Relaxed structures from a DFT study of these cases:
- the reaction Ru(tmm)(CO)3 → Ru(tmm)(CO)2* + CO (Ru(tmm)(CO)3 = tricarbonyl(trimethylenemethane)ruthenium) on wurtzite CoO(0001) with 5.7 bridging OH per nm² (a model of cobalt's native oxide)
- tricarbonyl(trimethylenemethane)ruthenium adsorbed on wurtzite CoO(0001) with 5.7 bridging OH per nm² (a model of cobalt's native oxide)
- the reaction O-H* + Ru(tmm)(CO)3 → O-Ru(CO)3(tmm·H)* (Ru(tmm)(CO)3 = tricarbonyl(trimethylenemethane)ruthenium) on wurtzite CoO(0001) with 5.7 bridging OH per nm² (a model of cobalt's native oxide)
- the reaction Ru(tmm)(CO)3 → C7H5O3Ru* + H* (by C-H scission, and then H2O leaves to the gas, taking the surface's OH with it; Ru(tmm)(CO)3 = tricarbonyl(trimethylenemethane)ruthenium) on wurtzite CoO(0001) with 5.7 bridging OH per nm² (a model of cobalt's native oxide)

They can include metastable forms and reference structures, such as a clean host or a free molecule. Learned potentials proposed many of the starting structures, and made any amorphous part.

A slab (C7Co48H22O59Ru), relaxed in r2SCAN+rVV10 with the first 40 atoms held:
137
Lattice="12.7368 0 0 -6.3684 11.0304 0 0 0 30" pbc="T T F"
H 1.754 0.906 6.001
H 8.122 0.905 6.001
H 0.161 3.662 6
H 6.529 3.664 6.001
H -1.429 6.42 6.001
H 4.937 6.42 6.001
H -3.023 9.176 6.001
H 3.343 9.178 6.001
O 1.616 0.842 6.953
O 7.983 0.842 6.953
O 4.662 0.851 7.036
O 11.029 0.853 7.035
O 0.023 3.598 6.952
O 3.07 3.609 7.035
O 6.391 3.6 6.953
O 9.437 3.61 7.036
O -1.568 6.356 6.953
O 1.477 6.366 7.036
O 4.799 6.357 6.953
O 7.845 6.368 7.035
O -3.161 9.113 6.953
O -0.115 9.124 7.035
O 3.206 9.114 6.953
O 6.253 9.126 7.036
Co -0.131 1.685 7.573
Co 6.238 1.686 7.574
Co -1.722 4.443 7.574
Co 4.645 4.444 7.574
Co -3.314 7.199 7.574
Co 3.053 7.201 7.574
Co -4.906 9.958 7.574
Co 1.46 9.959 7.574
Co 3.228 1.888 7.74
Co 9.595 1.89 7.74
Co 1.635 4.645 7.739
Co 8.002 4.647 7.74
Co 0.044 7.403 7.741
Co 6.411 7.405 7.74
Co -1.55 10.16 7.74
Co 4.818 10.162 7.739
O 6.357 1.774 9.514
O -0.087 1.896 9.515
O 4.766 4.536 9.512
O -1.676 4.652 9.515
O 3.172 7.291 9.512
O -3.265 7.412 9.514
O 1.576 10.05 9.513
O -4.86 10.166 9.513
O 3.25 1.79 9.7
O 9.546 1.919 9.705
O 1.656 4.547 9.702
O 7.959 4.677 9.703
O 0.061 7.303 9.702
O 6.361 7.437 9.704
O -1.533 10.061 9.701
O 4.771 10.198 9.702
Co 7.961 0.865 10.141
Co 1.521 0.986 10.121
Co 6.369 3.623 10.127
Co -0.073 3.743 10.135
Co 4.775 6.381 10.135
Co -1.666 6.498 10.137
Co 3.184 9.141 10.126
Co -3.259 9.258 10.139
Co 4.836 0.868 10.386
Co 11.125 1.009 10.408
Co 3.247 3.629 10.385
Co 9.538 3.762 10.406
Co 1.652 6.387 10.385
Co 7.945 6.524 10.394
Co 0.056 9.142 10.385
Co 6.35 9.283 10.4
O 8.058 0.661 12.042
O 1.446 1.084 12.036
O 6.464 3.42 12.028
O 4.87 6.176 12.037
O 3.278 8.936 12.024
O -0.151 3.854 12.054
O -1.753 6.602 12.054
O -3.35 9.361 12.055
O 4.903 0.768 12.382
O 11.091 1.07 12.412
O 3.332 3.533 12.378
O 9.503 3.821 12.406
O 1.725 6.302 12.382
O 7.904 6.583 12.394
O 0.122 9.049 12.381
O 6.309 9.346 12.401
Co 6.568 1.67 12.836
Co -0.019 2.069 12.82
Co 1.606 4.405 12.849
Co 3.396 7.194 12.844
Co -3.223 7.584 12.849
Co 1.794 9.937 12.838
Co 3.183 1.636 12.863
Co 9.372 1.902 12.914
Co 4.996 4.431 12.85
Co 7.788 4.664 12.868
Co -1.625 4.829 12.853
Co -0.007 7.153 12.866
Co 6.19 7.427 12.871
Co -1.604 9.904 12.872
Co 4.59 10.181 12.889
Co -4.817 10.346 12.85
O 2.526 0.363 14.244
O 1.015 3.103 14.21
O -0.638 5.875 14.244
O -2.242 8.62 14.24
O 7.908 1.986 14.26
O 6.371 4.725 14.263
O 4.766 7.492 14.258
O 3.151 10.185 14.261
H 1.637 2.641 14.784
H 7.744 2.758 14.815
H -0.04 5.418 14.844
H 6.229 5.481 14.845
H -1.662 8.13 14.833
H 4.612 8.255 14.828
H -3.265 10.907 14.842
H 3.026 10.905 14.89
H -1.044 3.207 15.149
H 0.086 0.993 15.337
C 10.906 2.839 15.797
H 10.025 3.46 15.914
C 12.024 0.696 16.006
C 10.796 1.43 16.023
H 5.634 10.679 16.288
C 9.884 1.054 17.062
H 8.978 1.632 17.193
H 9.832 0.013 17.359
O 1.732 3.46 17.434
C 0.716 2.956 17.586
Ru -0.984 2.095 17.741
C -1.817 3.396 18.869
C -0.496 0.864 19.122
O -2.346 4.175 19.519
O 12.518 0.096 19.922

A slab (C7Co48H22O59Ru), relaxed in r2SCAN+rVV10 with the first 40 atoms held:
137
Lattice="12.7368 0 0 -6.3684 11.0304 0 0 0 30" pbc="T T F"
H 1.754 0.906 6.001
H 8.122 0.905 6.001
H 0.161 3.662 6
H 6.529 3.664 6.001
H -1.429 6.42 6.001
H 4.937 6.42 6.001
H -3.023 9.176 6.001
H 3.343 9.178 6.001
O 1.616 0.842 6.953
O 7.983 0.842 6.953
O 4.662 0.851 7.036
O 11.029 0.853 7.035
O 0.023 3.598 6.952
O 3.07 3.609 7.035
O 6.391 3.6 6.953
O 9.437 3.61 7.036
O -1.568 6.356 6.953
O 1.477 6.366 7.036
O 4.799 6.357 6.953
O 7.845 6.368 7.035
O -3.161 9.113 6.953
O -0.115 9.124 7.035
O 3.206 9.114 6.953
O 6.253 9.126 7.036
Co -0.131 1.685 7.573
Co 6.238 1.686 7.574
Co -1.722 4.443 7.574
Co 4.645 4.444 7.574
Co -3.314 7.199 7.574
Co 3.053 7.201 7.574
Co -4.906 9.958 7.574
Co 1.46 9.959 7.574
Co 3.228 1.888 7.74
Co 9.595 1.89 7.74
Co 1.635 4.645 7.739
Co 8.002 4.647 7.74
Co 0.044 7.403 7.741
Co 6.411 7.405 7.74
Co -1.55 10.16 7.74
Co 4.818 10.162 7.739
O 6.35 1.781 9.513
O -0.083 1.905 9.511
O 4.758 4.535 9.514
O -1.674 4.663 9.513
O 3.166 7.293 9.515
O -3.265 7.416 9.512
O 1.577 10.047 9.515
O -4.86 10.177 9.511
O 3.249 1.793 9.703
O 9.543 1.925 9.7
O 1.655 4.548 9.702
O 7.948 4.681 9.701
O 0.066 7.31 9.704
O 6.359 7.437 9.701
O -1.523 10.066 9.704
O 4.76 10.193 9.702
Co 7.955 0.867 10.119
Co 1.519 0.995 10.133
Co 6.361 3.627 10.134
Co -0.074 3.751 10.14
Co 4.77 6.383 10.132
Co -1.662 6.51 10.139
Co 3.177 9.136 10.146
Co -3.255 9.266 10.126
Co 4.834 0.873 10.393
Co 11.129 1.013 10.388
Co 3.241 3.629 10.395
Co 9.536 3.774 10.389
Co 1.65 6.386 10.396
Co 7.945 6.528 10.392
Co 0.06 9.144 10.403
Co 6.349 9.285 10.385
O 8.051 0.677 12.022
O 1.432 1.104 12.048
O 6.46 3.424 12.036
O 4.868 6.179 12.033
O 3.264 8.932 12.05
O -3.345 9.373 12.039
O -0.164 3.858 12.056
O -1.746 6.621 12.054
O 4.91 0.783 12.392
O 11.089 1.079 12.384
O 3.317 3.532 12.393
O 9.492 3.84 12.388
O 1.725 6.284 12.389
O 7.908 6.592 12.392
O 0.136 9.055 12.402
O 6.306 9.345 12.383
Co 6.581 1.678 12.841
Co 9.373 1.924 12.846
Co -0.04 2.08 12.846
Co -1.637 4.841 12.85
Co -3.222 7.6 12.845
Co 1.802 9.966 12.847
Co -4.824 10.351 12.826
Co 3.176 1.634 12.877
Co 1.587 4.393 12.873
Co 4.983 4.434 12.85
Co 7.778 4.678 12.87
Co -0.001 7.146 12.89
Co 3.395 7.178 12.864
Co 6.191 7.428 12.866
Co -1.596 9.912 12.858
Co 4.593 10.186 12.856
O 2.53 0.331 14.233
O 0.949 3.106 14.239
O -2.262 8.654 14.235
O 7.963 1.962 14.262
O 6.355 4.735 14.257
O -0.669 5.865 14.252
O 4.783 7.487 14.263
O 3.18 10.321 14.251
H 9.433 0.113 14.74
H 1.523 2.619 14.84
H 7.822 2.715 14.848
H -0.089 5.373 14.843
H 6.215 5.489 14.841
H -1.679 8.19 14.845
H -3.256 10.816 14.773
H 4.649 8.237 14.853
O 1.655 7.752 15.193
H 6.313 0.105 15.293
C 1.123 8.322 16.038
H -1.675 10.978 16.166
C -0.593 10.955 16.218
H 8.383 0.251 16.576
C 6.406 0.291 17.449
C -1.361 8.146 17.437
Ru 0.209 9.245 17.43
C 7.818 0.085 17.483
O -2.315 7.515 17.463
H 8.347 0.23 18.417
C -0.667 10.93 18.629
H -1.749 10.951 18.621
C 1.09 8.359 18.88
H 6.176 0.043 19.592
O 1.627 7.865 19.76

A slab (C7Co48H22O59Ru), relaxed in r2SCAN+rVV10 with the first 40 atoms held:
137
Lattice="12.7368 0 0 -6.3684 11.0304 0 0 0 30" pbc="T T F"
H 1.754 0.906 6.001
H 8.122 0.905 6.001
H 0.161 3.662 6
H 6.529 3.664 6.001
H -1.429 6.42 6.001
H 4.937 6.42 6.001
H -3.023 9.176 6.001
H 3.343 9.178 6.001
O 1.616 0.842 6.953
O 7.983 0.842 6.953
O 4.662 0.851 7.036
O 11.029 0.853 7.035
O 0.023 3.598 6.952
O 3.07 3.609 7.035
O 6.391 3.6 6.953
O 9.437 3.61 7.036
O -1.568 6.356 6.953
O 1.477 6.366 7.036
O 4.799 6.357 6.953
O 7.845 6.368 7.035
O -3.161 9.113 6.953
O -0.115 9.124 7.035
O 3.206 9.114 6.953
O 6.253 9.126 7.036
Co -0.131 1.685 7.573
Co 6.238 1.686 7.574
Co -1.722 4.443 7.574
Co 4.645 4.444 7.574
Co -3.314 7.199 7.574
Co 3.053 7.201 7.574
Co -4.906 9.958 7.574
Co 1.46 9.959 7.574
Co 3.228 1.888 7.74
Co 9.595 1.89 7.74
Co 1.635 4.645 7.739
Co 8.002 4.647 7.74
Co 0.044 7.403 7.741
Co 6.411 7.405 7.74
Co -1.55 10.16 7.74
Co 4.818 10.162 7.739
O 6.341 1.79 9.511
O -0.048 1.854 9.517
O 4.751 4.546 9.512
O -1.643 4.606 9.519
O 3.154 7.299 9.514
O -3.238 7.362 9.517
O -4.828 10.123 9.516
O 1.561 10.059 9.513
O 3.232 1.84 9.701
O 9.554 1.905 9.702
O 1.641 4.603 9.704
O 7.96 4.66 9.704
O 0.049 7.357 9.706
O 6.365 7.418 9.704
O -1.54 10.112 9.703
O 4.782 10.18 9.701
Co 1.563 0.945 10.13
Co 7.943 0.876 10.117
Co 6.35 3.633 10.13
Co -0.026 3.705 10.133
Co 4.756 6.388 10.131
Co -1.622 6.46 10.128
Co 3.169 9.148 10.108
Co -3.213 9.217 10.121
Co 4.808 0.917 10.414
Co 11.139 0.994 10.386
Co 3.216 3.676 10.416
Co 9.543 3.748 10.388
Co 1.621 6.433 10.433
Co 7.948 6.504 10.388
Co 0.031 9.188 10.427
Co 6.361 9.262 10.388
O 8.021 0.689 12.021
O 6.424 3.432 12.035
O 4.826 6.193 12.038
O -1.657 6.419 12.048
O 3.258 8.973 12.014
O -3.244 9.175 12.041
O 1.534 0.898 12.051
O -0.052 3.666 12.055
O 4.824 0.885 12.387
O 11.082 1.055 12.391
O 3.227 3.64 12.385
O 9.476 3.797 12.396
O 1.636 6.417 12.41
O 7.886 6.548 12.394
O 0.053 9.159 12.408
O 6.309 9.308 12.393
Co 6.531 1.678 12.834
Co 0.05 1.897 12.77
Co 4.932 4.435 12.836
Co -1.559 4.649 12.757
Co 3.35 7.226 12.82
Co -3.155 7.41 12.759
Co 1.77 9.967 12.812
Co -4.73 10.166 12.77
Co 9.354 1.888 12.867
Co 7.754 4.64 12.874
Co 6.167 7.395 12.869
Co 4.597 10.171 12.854
Co 3.095 1.763 13.032
Co -0.096 7.27 13.035
Co -1.689 10.034 13.029
Co 1.497 4.511 13.063
O 1.428 2.639 14.106
O -0.206 5.409 14.093
O -1.797 8.165 14.092
O -3.35 10.922 14.097
O 3.167 10.278 14.239
O 7.921 1.952 14.265
O 6.319 4.729 14.259
O 4.736 7.527 14.255
H 9.413 0.044 14.77
H 7.774 2.721 14.828
H 6.179 5.496 14.826
H 4.63 8.335 14.77
H -0.296 5.346 15.047
H -1.952 8.215 15.039
H 1.325 2.627 15.061
H 0.395 8.703 15.146
H -3.467 10.922 15.05
O 2.616 5.391 15.335
C 2.336 6.254 16.039
H 1.255 10.055 16.038
C 0.759 9.094 16.089
H -0.749 6.922 16.41
C 3.549 8.507 17.249
O 4.527 9.097 17.193
C -0.357 7.346 17.328
Ru 1.874 7.587 17.329
C 0.112 8.699 17.299
H -0.768 6.954 18.25
C 0.753 9.141 18.497
H 1.233 10.111 18.502
C 2.254 6.485 18.843
H 0.382 8.785 19.451
O 2.439 5.854 19.78

A slab (C7Co48H22O59Ru), relaxed in r2SCAN+rVV10 with the first 40 atoms held:
137
Lattice="12.7368 0 0 -6.3684 11.0304 0 0 0 30" pbc="T T F"
H 1.754 0.906 6.001
H 8.122 0.905 6.001
H 0.161 3.662 6
H 6.529 3.664 6.001
H -1.429 6.42 6.001
H 4.937 6.42 6.001
H -3.023 9.176 6.001
H 3.343 9.178 6.001
O 1.616 0.842 6.953
O 7.983 0.842 6.953
O 4.662 0.851 7.036
O 11.029 0.853 7.035
O 0.023 3.598 6.952
O 3.07 3.609 7.035
O 6.391 3.6 6.953
O 9.437 3.61 7.036
O -1.568 6.356 6.953
O 1.477 6.366 7.036
O 4.799 6.357 6.953
O 7.845 6.368 7.035
O -3.161 9.113 6.953
O -0.115 9.124 7.035
O 3.206 9.114 6.953
O 6.253 9.126 7.036
Co -0.131 1.685 7.573
Co 6.238 1.686 7.574
Co -1.722 4.443 7.574
Co 4.645 4.444 7.574
Co -3.314 7.199 7.574
Co 3.053 7.201 7.574
Co -4.906 9.958 7.574
Co 1.46 9.959 7.574
Co 3.228 1.888 7.74
Co 9.595 1.89 7.74
Co 1.635 4.645 7.739
Co 8.002 4.647 7.74
Co 0.044 7.403 7.741
Co 6.411 7.405 7.74
Co -1.55 10.16 7.74
Co 4.818 10.162 7.739
O 6.352 1.777 9.514
O -0.083 1.902 9.512
O 4.76 4.535 9.514
O -1.674 4.662 9.512
O 3.167 7.29 9.516
O -3.267 7.417 9.513
O 1.573 10.05 9.514
O -4.861 10.176 9.513
O 3.247 1.789 9.702
O 9.54 1.922 9.702
O 1.658 4.552 9.702
O 7.951 4.682 9.701
O 0.066 7.305 9.705
O 6.355 7.437 9.703
O -1.529 10.064 9.702
O 4.765 10.195 9.701
Co 7.954 0.865 10.135
Co 1.518 0.992 10.139
Co 6.364 3.625 10.128
Co -0.071 3.75 10.132
Co 4.77 6.379 10.14
Co -1.665 6.508 10.138
Co 3.177 9.139 10.127
Co -3.258 9.265 10.132
Co 4.834 0.87 10.392
Co 11.127 1.013 10.388
Co 3.242 3.627 10.391
Co 9.537 3.771 10.388
Co 1.651 6.385 10.402
Co 7.943 6.53 10.392
Co 0.056 9.143 10.394
Co 6.351 9.286 10.391
O 8.053 0.661 12.038
O 6.467 3.42 12.029
O -0.155 3.857 12.046
O 4.864 6.175 12.044
O 3.273 8.942 12.031
O -3.347 9.372 12.046
O 1.428 1.101 12.055
O -1.756 6.613 12.054
O 4.911 0.777 12.39
O 11.084 1.079 12.388
O 3.321 3.525 12.384
O 9.5 3.835 12.386
O 1.726 6.291 12.403
O 7.9 6.595 12.391
O 0.129 9.049 12.389
O 6.309 9.352 12.39
Co 6.579 1.675 12.847
Co -0.046 2.081 12.847
Co -1.629 4.835 12.844
Co 3.394 7.197 12.841
Co -3.228 7.598 12.847
Co -4.817 10.353 12.845
Co 3.181 1.633 12.871
Co 9.37 1.92 12.861
Co 1.592 4.382 12.873
Co 4.993 4.418 12.853
Co 7.785 4.675 12.858
Co -0.009 7.149 12.872
Co 6.183 7.433 12.86
Co -1.598 9.908 12.87
Co 1.801 9.945 12.851
Co 4.592 10.193 12.856
O 2.54 0.35 14.239
O -0.647 5.855 14.245
O -2.262 8.64 14.24
O 7.955 1.985 14.258
O 0.919 3.114 14.25
O 6.379 4.73 14.262
O 4.764 7.52 14.261
O 3.184 10.25 14.271
H 9.406 0.003 14.815
H 1.506 2.625 14.838
H 7.812 2.755 14.821
H -0.059 5.333 14.804
H 6.239 5.501 14.824
H -1.67 8.173 14.839
H 4.606 8.312 14.79
H -3.244 10.877 14.818
O 3.312 4.814 15.228
O 0.61 8.709 15.509
C 2.863 5.57 15.966
C 1.197 7.95 16.137
H 4.885 7.565 17.136
H 3.828 9.069 17.239
Ru 2.158 6.759 17.277
C 3.987 8.034 17.519
C 0.658 5.666 17.749
O -0.23 5.013 18.054
H 4.426 5.632 18.598
C 3.416 7.548 18.736
H 1.947 9.142 18.84
C 3.53 6.136 18.937
C 2.142 8.103 19.074
H 3.02 5.687 19.779
H 1.603 7.695 19.919

A slab (C7Co48H22O59Ru), relaxed in r2SCAN+rVV10 with the first 40 atoms held:
137
Lattice="12.7368 0 0 -6.3684 11.0304 0 0 0 30" pbc="T T F"
H 1.754 0.906 6.001
H 8.122 0.905 6.001
H 0.161 3.662 6
H 6.529 3.664 6.001
H -1.429 6.42 6.001
H 4.937 6.42 6.001
H -3.023 9.176 6.001
H 3.343 9.178 6.001
O 1.616 0.842 6.953
O 7.983 0.842 6.953
O 4.662 0.851 7.036
O 11.029 0.853 7.035
O 0.023 3.598 6.952
O 3.07 3.609 7.035
O 6.391 3.6 6.953
O 9.437 3.61 7.036
O -1.568 6.356 6.953
O 1.477 6.366 7.036
O 4.799 6.357 6.953
O 7.845 6.368 7.035
O -3.161 9.113 6.953
O -0.115 9.124 7.035
O 3.206 9.114 6.953
O 6.253 9.126 7.036
Co -0.131 1.685 7.573
Co 6.238 1.686 7.574
Co -1.722 4.443 7.574
Co 4.645 4.444 7.574
Co -3.314 7.199 7.574
Co 3.053 7.201 7.574
Co -4.906 9.958 7.574
Co 1.46 9.959 7.574
Co 3.228 1.888 7.74
Co 9.595 1.89 7.74
Co 1.635 4.645 7.739
Co 8.002 4.647 7.74
Co 0.044 7.403 7.741
Co 6.411 7.405 7.74
Co -1.55 10.16 7.74
Co 4.818 10.162 7.739
O 6.349 1.778 9.514
O -0.082 1.899 9.513
O 4.766 4.534 9.513
O -1.674 4.659 9.513
O 3.172 7.294 9.512
O -3.266 7.417 9.514
O 1.577 10.049 9.512
O -4.86 10.171 9.514
O 3.247 1.79 9.702
O 9.55 1.922 9.703
O 1.657 4.548 9.702
O 7.953 4.678 9.703
O 0.06 7.307 9.703
O 6.361 7.437 9.701
O -1.534 10.066 9.703
O 4.767 10.196 9.703
Co 7.957 0.869 10.118
Co 1.52 0.988 10.135
Co 6.367 3.623 10.139
Co -0.073 3.746 10.134
Co 4.774 6.382 10.132
Co -1.667 6.505 10.14
Co 3.181 9.14 10.134
Co -3.26 9.263 10.142
Co 4.832 0.871 10.396
Co 11.132 1.01 10.402
Co 3.247 3.628 10.387
Co 9.538 3.77 10.395
Co 1.651 6.389 10.384
Co 7.945 6.526 10.394
Co 0.055 9.146 10.386
Co 6.351 9.283 10.396
O 8.047 0.664 12.019
O 6.471 3.414 12.041
O -0.156 3.853 12.05
O 4.865 6.174 12.032
O 3.27 8.932 12.036
O 1.437 1.09 12.05
O -1.755 6.606 12.057
O -3.35 9.369 12.059
O 4.907 0.779 12.395
O 11.097 1.076 12.403
O 3.329 3.533 12.381
O 9.502 3.831 12.396
O 1.724 6.302 12.38
O 7.907 6.587 12.392
O 0.12 9.054 12.382
O 6.306 9.343 12.393
Co 9.371 1.909 12.845
Co 1.601 4.403 12.84
Co 4.996 4.431 12.849
Co 1.79 9.947 12.832
Co 3.178 1.637 12.875
Co 6.582 1.667 12.852
Co -0.025 2.078 12.85
Co 7.787 4.671 12.874
Co -1.623 4.833 12.853
Co -0.007 7.157 12.861
Co 3.395 7.188 12.853
Co 6.189 7.425 12.867
Co -3.225 7.591 12.852
Co -1.606 9.913 12.877
Co 4.589 10.179 12.875
Co -4.822 10.348 12.857
O 0.986 3.126 14.218
O -0.62 5.868 14.24
O -2.236 8.62 14.24
O 3.144 10.274 14.248
O 2.523 0.364 14.251
O 7.967 1.939 14.264
O 6.365 4.736 14.257
O 4.771 7.471 14.255
H 9.339 0.037 14.768
H 1.595 2.653 14.796
H 0.008 5.391 14.795
H 6.219 5.493 14.836
H -1.655 8.131 14.833
H 7.845 2.69 14.857
H 4.675 8.214 14.86
H -3.268 10.915 14.856
H 10.543 2.111 15.135
O 6.101 9.984 15.615
H -1.174 3.533 15.701
C 10.977 2.662 15.965
C 5.909 10.87 16.318
H 9.251 0.771 16.759
O 2.064 2.472 17.167
C 10.331 2.593 17.239
C 1.014 2.031 17.283
Ru -0.756 1.338 17.462
C 9.733 1.332 17.549
H -1.105 4.095 18.109
C -1.678 3.199 18.311
H 9.34 1.174 18.546
C 12.254 0.429 19.125
H 10.689 3.086 19.322
O 6.004 10.938 20.136

A slab (C7Co48H22O59Ru), relaxed in r2SCAN+rVV10 with the first 40 atoms held:
137
Lattice="12.7368 0 0 -6.3684 11.0304 0 0 0 30" pbc="T T F"
H 1.754 0.906 6.001
H 8.122 0.905 6.001
H 0.161 3.662 6
H 6.529 3.664 6.001
H -1.429 6.42 6.001
H 4.937 6.42 6.001
H -3.023 9.176 6.001
H 3.343 9.178 6.001
O 1.616 0.842 6.953
O 7.983 0.842 6.953
O 4.662 0.851 7.036
O 11.029 0.853 7.035
O 0.023 3.598 6.952
O 3.07 3.609 7.035
O 6.391 3.6 6.953
O 9.437 3.61 7.036
O -1.568 6.356 6.953
O 1.477 6.366 7.036
O 4.799 6.357 6.953
O 7.845 6.368 7.035
O -3.161 9.113 6.953
O -0.115 9.124 7.035
O 3.206 9.114 6.953
O 6.253 9.126 7.036
Co -0.131 1.685 7.573
Co 6.238 1.686 7.574
Co -1.722 4.443 7.574
Co 4.645 4.444 7.574
Co -3.314 7.199 7.574
Co 3.053 7.201 7.574
Co -4.906 9.958 7.574
Co 1.46 9.959 7.574
Co 3.228 1.888 7.74
Co 9.595 1.89 7.74
Co 1.635 4.645 7.739
Co 8.002 4.647 7.74
Co 0.044 7.403 7.741
Co 6.411 7.405 7.74
Co -1.55 10.16 7.74
Co 4.818 10.162 7.739
O 6.356 1.774 9.514
O -0.081 1.897 9.513
O 4.757 4.53 9.515
O -1.67 4.657 9.512
O 3.165 7.292 9.514
O -3.263 7.414 9.51
O 1.576 10.048 9.515
O -4.86 10.174 9.513
O 3.248 1.79 9.706
O 9.542 1.917 9.703
O 1.66 4.547 9.703
O 7.953 4.678 9.7
O 0.066 7.306 9.704
O 6.356 7.435 9.7
O -1.522 10.065 9.702
O 4.763 10.192 9.701
Co 7.956 0.862 10.142
Co 1.519 0.989 10.141
Co 6.365 3.622 10.124
Co -0.069 3.745 10.134
Co 4.769 6.379 10.126
Co -1.662 6.504 10.138
Co 3.177 9.137 10.138
Co -3.252 9.263 10.125
Co 4.837 0.871 10.395
Co 11.129 1.009 10.391
Co 3.241 3.625 10.401
Co 9.54 3.767 10.388
Co 1.65 6.384 10.396
Co 7.945 6.527 10.386
Co 0.06 9.142 10.399
Co 6.35 9.282 10.389
O 8.043 0.661 12.046
O 6.46 3.431 12.028
O -0.155 3.849 12.047
O 4.856 6.182 12.029
O 3.268 8.934 12.042
O -3.339 9.367 12.036
O 1.427 1.092 12.061
O -1.753 6.611 12.052
O 4.915 0.781 12.392
O 11.089 1.07 12.39
O 3.313 3.525 12.403
O 9.502 3.832 12.383
O 1.722 6.288 12.394
O 7.9 6.595 12.381
O 0.132 9.044 12.397
O 6.303 9.341 12.387
Co 4.987 4.437 12.835
Co -1.626 4.832 12.844
Co -3.228 7.592 12.84
Co -4.82 10.334 12.832
Co 3.179 1.615 12.86
Co 6.58 1.693 12.852
Co 9.375 1.913 12.861
Co -0.043 2.076 12.853
Co 1.586 4.392 12.882
Co 7.79 4.677 12.853
Co -0.008 7.149 12.88
Co 3.388 7.187 12.854
Co 6.181 7.425 12.862
Co -1.597 9.904 12.876
Co 1.796 9.944 12.863
Co 4.59 10.185 12.868
O 2.563 0.297 14.232
O 6.371 4.77 14.241
O -0.649 5.861 14.239
O -2.276 8.628 14.24
O 7.965 2.023 14.254
O 0.902 3.132 14.251
O 4.767 7.482 14.265
O 3.176 10.254 14.265
H -3.204 10.774 14.746
H 7.862 2.813 14.797
H -0.074 5.361 14.829
H 6.253 5.549 14.798
H 4.627 8.246 14.838
H 3.041 11.013 14.844
H 1.452 2.693 14.908
H -1.701 8.158 14.854
H 3.614 2.718 15.1
O -0.423 10.83 15.393
H 4.342 4.249 15.812
C 3.933 3.261 15.984
C 5.665 0.633 16.131
H 2.585 1.03 16.56
O 7.706 3.667 17.114
C 3.313 2.958 17.237
C 6.766 3.022 17.215
C 2.945 1.588 17.417
Ru 5.158 2 17.363
H 4.326 4.583 18.256
H 2.587 1.272 18.389
C 3.923 3.584 18.368
C 5.616 1.042 18.956
H 3.586 3.312 19.361
O 5.849 0.489 19.929
